Relaxed surfaces of Zr2TcAl (Fm-3m)

Miller indices refer to the conventional cell with roughly a = 6.7 Å. A slab's termination, or an adsorbate's site, needn't be the most stable one. Unless it was free, the lattice is the bulk crystal's, which may come from another functional.

A (110) slab (4 Al, 4 Tc and 8 Zr atoms), relaxed in r2SCAN:
16
Lattice="4.7181 0 0 0 6.6724 0 0 0 22.0772" pbc="T T F"
Zr 2.359 1.572 7.427
Zr 2.359 5.101 7.427
Al 0 3.336 7.52
Tc 0 0 7.83
Al 2.359 0 9.763
Tc 2.359 3.336 9.758
Zr 0 1.671 9.893
Zr 0 5.001 9.893
Zr 2.359 1.665 12.184
Zr 2.359 5.007 12.184
Tc 0 0 12.319
Al 0 3.336 12.314
Tc 2.359 3.336 14.247
Al 2.359 0 14.557
Zr 0 1.765 14.65
Zr 0 4.908 14.65

A (110) slab with H added as an adsorbate (8 Al, 1 H, 8 Tc and 16 Zr atoms), relaxed in r2SCAN with the first 16 atoms held:
33
Lattice="4.7181 6.6724 0 -4.7181 6.6724 0 0 0 22.0772" pbc="T T F"
Zr -2.359 5.101 6.177
Zr 2.359 5.101 6.177
Zr -2.359 8.244 6.177
Zr 2.359 8.244 6.177
Al 0 3.336 6.27
Al 0 10.009 6.27
Tc 0 0 6.58
Tc 0 6.672 6.58
Tc -2.359 3.336 8.508
Tc 2.359 3.336 8.508
Al -2.359 6.672 8.513
Al 2.359 6.672 8.513
Zr 0 1.671 8.643
Zr 0 5.001 8.643
Zr 0 8.344 8.643
Zr 0 11.674 8.643
Zr -2.352 4.998 10.933
Zr 2.38 5.016 10.935
Zr -2.338 8.328 10.935
Zr 2.367 8.346 10.933
Al 0.041 3.336 11.063
Tc -4.706 6.678 11.076
Tc 0.012 6.667 11.076
Al 0.026 10.009 11.074
Tc 2.327 3.336 12.994
Tc 2.259 10.009 13.036
Al -2.327 6.627 13.306
Al 2.391 6.718 13.306
Zr 0.083 1.744 13.4
Zr 0.083 4.928 13.4
Zr 0.014 8.431 13.403
Zr 0.014 11.586 13.403
H -1.094 3.336 14.268

A (110) slab with H added as an adsorbate (8 Al, 1 H, 8 Tc and 16 Zr atoms), relaxed in r2SCAN with the first 16 atoms held:
33
Lattice="4.7181 6.6724 0 -4.7181 6.6724 0 0 0 22.0772" pbc="T T F"
Zr -2.359 5.101 6.177
Zr 2.359 5.101 6.177
Zr -2.359 8.244 6.177
Zr 2.359 8.244 6.177
Al 0 3.336 6.27
Al 0 10.009 6.27
Tc 0 0 6.58
Tc 0 6.672 6.58
Tc -2.359 3.336 8.508
Tc 2.359 3.336 8.508
Al -2.359 6.672 8.513
Al 2.359 6.672 8.513
Zr 0 1.671 8.643
Zr 0 5.001 8.643
Zr 0 8.344 8.643
Zr 0 11.674 8.643
Zr 2.356 4.994 10.927
Zr 2.356 8.351 10.927
Zr -2.363 5.02 10.951
Tc 0.017 6.672 11.05
Zr -2.363 8.324 10.951
Al -0.006 3.334 11.076
Tc 4.705 6.672 11.06
Al -0.006 10.011 11.076
Tc -2.364 3.353 12.995
Tc -2.364 9.992 12.995
Al -2.376 6.672 13.347
Al 2.322 6.672 13.279
Zr -0.038 1.728 13.404
Zr -0.019 4.94 13.396
Zr -0.019 8.405 13.396
Zr -0.038 11.617 13.404
H -4.001 6.672 14.361
